Relaxed surfaces of MgGeO3 (Cmcm)

Miller indices refer to the conventional cell with roughly a = 2.8 Å, b = 9.3 Å, c = 6.9 Å. A slab's termination, or an adsorbate's site, needn't be the most stable one. Unless it was free, the lattice is the bulk crystal's, which may come from another functional.

A (001) slab (8 Ge, 8 Mg and 24 O atoms), relaxed in r2SCAN+rVV10 with the first 14 atoms held:
40
Lattice="2.8047 0 0 0 9.3089 0 0 0 26.8411" pbc="T T F"
O 0 3.429 11.929
O 1.402 8.083 11.929
Ge 0 0 12.347
Ge 1.402 4.654 12.347
O 1.402 1.226 12.765
O 0 5.88 12.765
Mg 0 2.413 14.076
O 1.402 3.874 14.076
Mg 1.402 7.068 14.076
O 0 8.529 14.076
O 1.402 1.226 15.387
O 0 5.88 15.387
Ge 0 0 15.805
Ge 1.402 4.654 15.805
O 1.402 3.745 7.22
O 0 8.399 7.22
Mg 0 2.477 7.554
Mg 1.402 7.132 7.554
O 1.402 1.147 8.361
O 0 5.801 8.361
Ge 1.402 4.569 8.831
Ge 0 9.223 8.831
O 0 3.378 9.41
O 1.402 8.033 9.41
O 0 0.759 10.586
O 1.402 5.414 10.586
Mg 1.402 2.227 10.677
Mg 0 6.882 10.677
O 0.044 3.462 16.21
O 1.359 8.117 16.21
O 2.588 0.729 17.586
Mg 0.993 2.272 17.589
O 1.619 5.384 17.586
Mg 0.41 6.926 17.589
O 2.289 2.995 18.824
O 1.918 7.649 18.824
Ge 1.888 4.604 19.231
Ge 2.319 9.258 19.231
O 0.911 0.561 20.071
O 0.491 5.216 20.071

A (001) slab (8 Ge, 8 Mg and 24 O atoms), relaxed in r2SCAN+rVV10:
40
Lattice="4.8611 0 0 -1.6182 5.3709 0 0 0 28.1519" pbc="T T F"
O 1.696 5.36 6.532
Ge 2.778 4.988 7.762
O -0.575 4.054 7.889
Mg 2.113 0.51 8.024
O 0.357 1.301 8.046
Ge -0.496 2.582 8.9
O 2.75 2.066 9.109
O 1.783 4.747 9.144
O 0.219 2.835 10.541
O 1.075 0.159 10.693
Mg 1.962 1.883 10.859
Mg 1.161 4.595 10.891
O 3.576 0.936 11.914
O 2.779 3.578 11.892
Ge -1.303 5.304 12.27
Ge -0.545 2.6 12.381
O 1.043 1.677 12.791
O 0.264 4.248 12.791
Mg 1.786 3.304 14.045
O 2.786 5.069 14.033
Mg 2.595 0.618 14.107
O 3.595 2.384 14.118
O 1.073 1.562 15.361
O 0.234 4.362 15.361
Ge -1.354 5.285 15.77
Ge -0.494 2.618 15.882
O 2.767 3.622 16.237
O 3.588 0.892 16.26
Mg 1.97 1.91 17.261
Mg 1.153 4.569 17.293
O 0.266 2.845 17.459
O 1.028 0.149 17.611
O 2.592 2.062 19.008
O 1.941 4.751 19.043
Ge -1.305 5.268 19.252
Mg 1.304 3.196 20.128
O -0.453 3.987 20.106
O 0.234 1.369 20.263
Ge 3.587 2.302 20.39
O 2.505 2.674 21.62

A (130) slab (10 Ge, 10 Mg and 30 O atoms), relaxed in r2SCAN+rVV10:
50
Lattice="6.274 0 0 0 6.9159 0 0 0 23.6888" pbc="T T F"
O 0.017 1.729 6.957
Mg 4.146 1.729 7.293
O 2.432 0.368 7.453
O 2.432 3.09 7.453
Ge 0.657 0.108 7.699
Ge 0.657 3.35 7.699
O 5.041 3.785 7.838
O 1.16 5.187 7.837
Mg 3.312 5.187 7.772
O 5.041 6.589 7.838
Mg 2.398 1.729 9.347
O 4.425 1.729 9.265
O 0.588 0.407 9.519
O 0.588 3.051 9.519
Ge 4.986 3.469 9.73
Ge 4.986 6.905 9.73
O 3.151 3.876 9.991
Mg 1.423 5.187 10.043
O 3.151 6.497 9.991
O 5.634 5.187 10.182
O 2.539 1.729 11.349
Mg 0.486 1.729 11.47
O 4.999 0.399 11.592
O 4.999 3.059 11.592
Ge 3.145 0 11.844
Ge 3.145 3.458 11.844
O 1.29 3.857 12.097
O 1.29 6.517 12.097
Mg 5.803 5.187 12.219
O 3.75 5.187 12.34
O 0.655 1.729 13.507
Mg 4.866 1.729 13.646
O 3.138 0.418 13.698
O 3.138 3.039 13.698
Ge 1.303 0.011 13.959
Ge 1.303 3.447 13.959
O 5.701 3.865 14.17
O 5.701 6.509 14.17
Mg 3.891 5.187 14.342
O 1.864 5.187 14.424
O 1.248 0.327 15.851
Mg 2.977 1.729 15.917
O 5.129 1.729 15.851
O 1.248 3.131 15.851
Ge 5.632 3.566 15.99
Ge 5.632 6.808 15.99
O 3.857 3.826 16.236
O 3.857 6.548 16.236
Mg 2.143 5.187 16.396
O 6.272 5.187 16.732

A (011) slab (8 Ge, 8 Mg and 24 O atoms), relaxed in r2SCAN+rVV10 with the first 16 atoms held:
40
Lattice="2.8047 0 0 0 11.5968 0 0 0 24.7807" pbc="T T F"
O 0 7.913 10.607
Ge 0 3.348 11.002
Mg 1.402 6.178 10.951
Ge 1.402 9.146 11.002
Mg 1.402 0.518 11.054
O 0 10.38 11.398
O 0 1.691 11.925
O 1.402 4.083 12.069
O 0 6.35 12.712
O 1.402 8.741 12.855
O 1.402 0.052 13.383
Mg 0 9.914 13.727
Ge 0 1.286 13.778
Mg 0 4.254 13.83
Ge 1.402 7.084 13.778
O 1.402 2.519 14.174
O 1.617 1.218 7.279
O 0.14 10.325 7.266
O 0.84 4.41 7.605
O 1.667 6.948 8.054
Ge 1.549 11.204 8.083
Mg 0.229 2.065 8.194
Ge 2.264 5.343 8.211
Mg 0.124 8.515 8.331
O 1.5 9.548 9.231
O 0.162 0.373 9.355
O 1.414 2.813 9.884
O 2.733 5.143 9.975
O 1.33 5.289 14.806
O 0.012 7.619 14.896
O 1.565 10.059 15.425
O 0.098 0.884 15.55
Mg 1.526 1.917 16.45
Ge 0.861 5.089 16.57
Mg 1.632 8.367 16.587
O 0.265 3.484 16.727
Ge 0.146 10.824 16.698
O 2.243 6.022 17.175
O 1.542 0.107 17.515
O 0.215 9.215 17.501

A (001) slab (8 Ge, 8 Mg and 24 O atoms), relaxed in r2SCAN+rVV10 with the first 14 atoms held:
40
Lattice="2.8047 0 0 0 9.3089 0 0 0 28.1519" pbc="T T F"
Mg 0 2.413 12.347
O 1.402 3.874 12.347
Mg 1.402 7.068 12.347
O 0 8.529 12.347
O 1.402 1.226 13.658
O 0 5.88 13.658
Ge 0 0 14.076
Ge 1.402 4.654 14.076
O 0 3.429 14.494
O 1.402 8.083 14.494
O 0 0.78 15.805
Mg 1.402 2.241 15.805
O 1.402 5.434 15.805
Mg 0 6.895 15.805
O 1.402 0.273 6.234
Ge 0 0.698 7.185
O 0 2.388 7.585
Mg 1.402 3.334 8.481
O 0 9.008 8.629
O 1.402 5.387 8.89
Mg 0 6.806 9.189
O 0 3.5 10.148
O 1.402 7.877 10.34
Ge 0 9.198 10.535
Ge 1.402 4.695 10.662
O 1.402 1.099 10.815
O 0 5.863 11.118
O 1.402 8.101 17.034
O 0 3.555 17.337
Ge 0 9.268 17.49
Ge 1.402 4.766 17.617
O 0 6.086 17.812
O 1.402 1.155 18.004
Mg 1.402 7.158 18.963
O 0 8.576 19.262
O 1.402 4.955 19.523
Mg 0 1.32 19.671
O 1.402 2.266 20.567
Ge 1.402 3.957 20.967
O 0 4.382 21.918

A (001) slab (12 Ge, 12 Mg and 36 O atoms), relaxed in r2SCAN+rVV10 with the first 26 atoms held:
60
Lattice="2.8047 0 0 0 9.3089 0 0 0 33.757" pbc="T T F"
O 1.402 1.226 12.765
O 0 5.88 12.765
Mg 0 2.413 14.076
O 1.402 3.874 14.076
Mg 1.402 7.068 14.076
O 0 8.529 14.076
O 1.402 1.226 15.387
O 0 5.88 15.387
Ge 0 0 15.805
Ge 1.402 4.654 15.805
O 0 3.429 16.223
O 1.402 8.083 16.223
O 0 0.78 17.534
Mg 1.402 2.241 17.534
O 1.402 5.434 17.534
Mg 0 6.895 17.534
O 0 3.429 18.845
O 1.402 8.083 18.845
Ge 0 0 19.263
Ge 1.402 4.654 19.263
O 1.402 1.226 19.681
O 0 5.88 19.681
Mg 0 2.413 20.992
O 1.402 3.874 20.992
Mg 1.402 7.068 20.992
O 0 8.529 20.992
O 1.402 3.703 7.244
O 0 8.358 7.244
Mg 0 2.438 7.579
Mg 1.402 7.092 7.579
O 1.402 1.107 8.371
O 0 5.762 8.371
Ge 1.402 4.534 8.848
Ge 0 9.188 8.848
O 0 3.345 9.441
O 1.402 8 9.441
O 0 0.733 10.594
O 1.402 5.387 10.594
Mg 1.402 2.203 10.713
Mg 0 6.858 10.713
O 0 3.413 11.983
O 1.402 8.068 11.983
Ge 1.402 4.641 12.348
Ge 0 9.295 12.348
O 1.227 1.213 22.342
O 0.175 5.867 22.342
Ge 1.573 4.634 22.73
Ge 2.634 9.289 22.73
O 0.152 3.461 23.131
O 1.25 8.116 23.131
O 2.469 0.71 24.52
Mg 0.918 2.219 24.536
O 1.738 5.365 24.52
Mg 0.484 6.873 24.536
O 2.24 2.948 25.744
O 1.967 7.603 25.744
Ge 1.941 4.572 26.156
Ge 2.266 9.227 26.156
O 0.86 0.516 26.999
O 0.543 5.17 26.999

A (130) slab (16 Ge, 16 Mg and 48 O atoms), relaxed in r2SCAN+rVV10 with the first 28 atoms held:
80
Lattice="6.274 0 0 0 6.9159 0 0 0 29.931" pbc="T T F"
O 1.295 3.876 12.063
O 1.295 6.498 12.063
Mg 5.747 5.187 12.307
O 3.723 5.187 12.367
O 0.685 1.729 13.402
Mg 4.935 1.729 13.463
O 3.114 0.418 13.707
O 3.114 3.04 13.707
Ge 1.264 0 13.925
Ge 1.264 3.458 13.925
O 5.688 3.876 14.144
O 5.688 6.498 14.144
O 1.842 5.187 14.448
Mg 3.867 5.187 14.387
Mg 3.054 1.729 15.543
O 5.078 1.729 15.483
O 1.233 0.418 15.787
O 1.233 3.04 15.787
Ge 5.657 0 16.006
Ge 5.657 3.458 16.006
O 3.807 3.876 16.224
O 3.807 6.498 16.224
Mg 1.986 5.187 16.468
O 6.236 5.187 16.529
Mg 1.174 1.729 17.624
O 3.198 1.729 17.564
O 5.626 0.418 17.868
O 5.626 3.04 17.868
O 0.023 1.729 6.979
Mg 4.168 1.729 7.306
O 2.433 0.371 7.482
O 2.433 3.087 7.482
Ge 0.659 0.105 7.724
Ge 0.659 3.353 7.724
Mg 3.296 5.187 7.833
O 5.047 3.787 7.86
O 1.158 5.187 7.874
O 5.047 6.587 7.86
Mg 2.423 1.729 9.333
O 4.439 1.729 9.278
O 0.585 0.41 9.545
O 0.585 3.048 9.545
Ge 4.986 3.474 9.749
Ge 4.986 6.9 9.749
O 3.157 3.881 9.998
O 3.157 6.493 9.998
Mg 1.399 5.187 10.126
O 5.62 5.187 10.226
O 2.56 1.729 11.339
Mg 0.525 1.729 11.392
O 4.989 0.404 11.613
O 4.989 3.054 11.613
Ge 3.136 3.463 11.851
Ge 3.136 6.911 11.851
Ge 3.785 0.005 18.08
Ge 3.785 3.453 18.08
O 1.932 3.862 18.318
O 1.932 6.512 18.318
Mg 0.122 5.187 18.539
O 4.361 5.187 18.592
O 1.301 1.729 19.705
Mg 5.522 1.729 19.805
O 3.764 0.423 19.933
O 3.764 3.035 19.933
Ge 1.935 0.016 20.182
Ge 1.935 3.442 20.182
O 0.062 3.868 20.386
O 0.062 6.506 20.386
Mg 4.498 5.187 20.598
O 2.482 5.187 20.653
O 1.874 0.329 22.071
Mg 3.625 1.729 22.098
O 5.762 1.729 22.056
O 1.874 3.129 22.071
Ge 6.262 3.563 22.207
Ge 6.262 6.811 22.207
O 4.488 3.829 22.449
O 4.488 6.545 22.449
Mg 2.753 5.187 22.625
O 0.624 5.187 22.952
